Relaxed structures from a DFT study of B on Si's site next to interstitial Li in SiO2 (P3221)

They can include metastable forms, forms that only their symmetry keeps from distorting, and reference structures, such as a clean host or a free molecule. Many lattices were held, and may come from another functional. Learned potentials proposed many of the starting structures, and made any amorphous part.

A supercell with the defect (1 B, 1 Li, 96 O and 47 Si atoms), relaxed in r2SCAN:
145
Lattice="-12.2981 4.2602 0 -2.4596 -12.7805 0 7.3788 4.2602 10.8321" pbc="T T T"
Si -8.537 -6.234 0.015
Si -10.995 -1.999 0.002
Si -6.089 -2.01 0.021
Si -8.532 2.204 0.022
O -4.615 -10.237 0.64
O -2.137 -6.066 0.625
O -12.002 -5.994 0.627
O -9.53 -1.756 0.629
O -4.627 -1.751 0.642
O -11.999 2.485 0.624
O -7.074 -6.003 0.654
O -7.071 2.445 0.651
O -4.603 -6.758 1.15
O -2.175 -2.459 1.134
O -4.596 1.725 1.148
O -2.156 -11.002 1.155
O -9.542 -6.735 1.179
O -11.973 -2.532 1.172
O -7.081 -2.492 1.201
O -9.546 1.73 1.182
Si -3.617 -10.764 1.794
Si -1.14 -6.551 1.805
Si -11.011 -6.496 1.805
Si -6.055 -6.515 1.801
Si -8.551 -2.253 1.818
Si -3.627 -2.245 1.807
Si -11.013 1.984 1.808
Si -6.049 1.954 1.806
O -11.535 -7.889 2.43
O -6.569 -7.911 2.428
O -1.662 -7.94 2.439
O -1.686 0.623 2.41
O 0.77 -3.654 2.461
O -9.077 -3.636 2.456
O -4.167 -3.61 2.478
O -6.576 0.582 2.466
O -3.557 -9.668 2.982
O -10.95 -5.387 2.983
O -5.995 -5.411 2.987
O -1.064 -5.443 2.983
O -8.506 -1.124 2.972
O -3.553 -1.132 2.971
O 1.354 -1.139 2.957
O -5.967 3.086 2.959
Si -7.486 -8.551 3.59
Si -2.613 -8.521 3.609
Si -10 -4.251 3.633
Si -0.126 -4.302 3.645
Si -5.1 -4.235 3.643
Si -7.556 0.005 3.622
Si -2.599 0.005 3.591
Si -10.013 4.273 3.595
O -8.417 -7.41 4.248
O -3.535 -7.342 4.216
O -8.475 1.189 4.218
O 1.348 1.166 4.226
O -1.084 -3.165 4.279
O -10.892 -3.117 4.331
O -6.069 -3.141 4.332
O -3.534 1.138 4.252
O -1.639 -0.622 4.729
O -1.707 -9.126 4.802
O -9.037 -4.913 4.759
O -4.151 -4.855 4.804
O 0.834 -4.891 4.801
O -6.654 -0.615 4.806
O -4.09 3.645 4.77
O -9.079 3.673 4.772
Si -8.555 -6.304 5.397
Si -3.594 -6.245 5.398
Si -1.157 -2.006 5.403
Si -8.543 2.286 5.404
Si -3.599 2.251 5.419
Si 1.299 2.265 5.41
Si 1.393 -6.247 5.507
Si -6.199 -1.999 5.494
O -7.079 2.528 6.04
O 2.767 2.505 6.032
O -7.128 -5.981 6.143
O -2.152 -6.016 6.069
O -4.724 -1.779 6.131
O 0.291 -1.766 6.065
O -2.138 2.48 6.059
O -9.473 -1.756 6.16
O -4.614 -6.794 6.544
O -2.203 -2.46 6.547
O 0.32 -6.74 6.625
O -7.224 -2.49 6.638
O 2.761 -2.488 6.57
O 0.325 1.737 6.588
O -4.62 1.769 6.572
O -7.09 5.972 6.556
Si -6.044 -6.575 7.22
Si -1.144 -6.512 7.239
Li -7.383 -4.26 7.228
Si 1.304 -2.265 7.222
B -8.593 -2.162 7.221
Si -3.643 -2.247 7.23
Si -6.09 1.991 7.205
Si -1.139 1.969 7.221
Si 3.763 2.03 7.213
O -8.995 -3.512 7.805
O -6.624 0.609 7.819
O -1.686 -7.897 7.871
O -4.088 -3.658 7.888
O 0.77 -3.639 7.874
O -1.672 0.586 7.854
O 3.227 0.676 7.898
O -4.112 4.858 7.897
O 3.793 -5.458 8.281
O -6.014 -5.344 8.302
O 3.895 3.201 8.311
O -1.115 -5.389 8.406
O -3.558 -1.146 8.409
O 1.378 -1.138 8.378
O -6.015 3.111 8.375
O -1.083 3.09 8.382
Si 2.364 -8.413 8.948
Si -7.588 -0.074 8.936
Si -5.022 -4.269 9.047
Si -0.172 -4.242 9.04
Si -2.617 0.005 9.032
Si 2.311 -0.004 9.041
Si -5.096 4.249 9.043
Si -0.154 4.24 9.024
O 1.396 -7.325 9.638
O 3.814 -3.172 9.642
O -3.547 1.174 9.64
O -6.022 5.426 9.638
O -5.988 -3.157 9.684
O -1.104 -3.083 9.671
O 1.355 1.106 9.716
O -1.116 5.362 9.673
O -6.618 -0.65 10.112
O 5.749 3.683 10.111
O -4.132 -4.938 10.197
O 0.744 -4.849 10.226
O -1.689 -0.586 10.216
O 3.277 -0.648 10.164
O -4.175 3.649 10.226
O 0.776 3.628 10.192
Si 1.311 -6.235 10.822
Si -6.082 -1.99 10.809
Si 3.784 -2.046 10.798
Si 6.211 2.297 10.8
